Relaxed crystal structures

Cu2GeSe3 (Cc), relaxed in PBE:
{"group": "Cc", "cell": {"a": 6.868, "b": 11.952, "c": 6.922, "beta": 109.31}, "sites": [["Cu", "4a", 0, 0.0836, 0], ["Cu", "4a", 0.0145, 0.252, 0.5035], ["Ge", "4a", 0.0235, 0.4127, 0.0193], ["Se", "4a", 0.3797, 0.0857, 0.13], ["Se", "4a", 0.3868, 0.2512, 0.6343], ["Se", "4a", 0.3967, 0.4148, 0.1299]]}

LiGaGe (P63mc), relaxed in PBE:
{"group": "P6_3mc", "cell": {"a": 4.229, "c": 6.862}, "sites": [["Ga", "2b", "1/3", "2/3", 0], ["Ge", "2b", "1/3", "2/3", 0.385], ["Li", "2a", 0, 0, 0.201]]}

LiGaGe (F-43m), relaxed in PBE:
{"group": "F-43m", "cell": {"a": 6.032}, "sites": [["Ge", "4c", 0.25, 0.25, 0.25], ["Ga", "4a", 0, 0, 0], ["Li", "4b", 0.5, 0.5, 0.5]]}

LiScNiGe (F-43m), relaxed in PBE:
{"group": "F-43m", "cell": {"a": 6.061}, "sites": [["Ge", "4a", 0, 0, 0], ["Sc", "4b", 0.5, 0.5, 0.5], ["Ni", "4c", 0.25, 0.25, 0.25], ["Li", "4d", 0.75, 0.75, 0.75]]}

LiVFeGe (F-43m), relaxed in PBE:
{"group": "F-43m", "cell": {"a": 5.722}, "sites": [["Ge", "4a", 0, 0, 0], ["V", "4b", 0.5, 0.5, 0.5], ["Fe", "4c", 0.25, 0.25, 0.25], ["Li", "4d", 0.75, 0.75, 0.75]]}

Fe2TiGe (Fm-3m), relaxed in PBE:
{"group": "Fm-3m", "cell": {"a": 5.784}, "sites": [["Ge", "4a", 0, 0, 0], ["Ti", "4b", 0.5, 0.5, 0.5], ["Fe", "8c", 0.25, 0.25, 0.25]]}

Li2SrGe (Pmmn), relaxed in PBE:
{"group": "Pmmn", "origin": 2, "cell": {"a": 6.273, "b": 4.651, "c": 6.376}, "sites": [["Ge", "2a", 0.25, 0.25, 0.2807], ["Sr", "2b", 0.25, 0.75, 0.9126], ["Li", "4f", 0.9635, 0.25, 0.5963]]}

Na2MgGe (P63/mmc), relaxed in PBE:
{"group": "P6_3/mmc", "cell": {"a": 4.82, "c": 9.773}, "sites": [["Mg", "2b", 0, 0, 0.25], ["Ge", "2c", "1/3", "2/3", 0.25], ["Na", "4f", "1/3", "2/3", 0.5785]]}
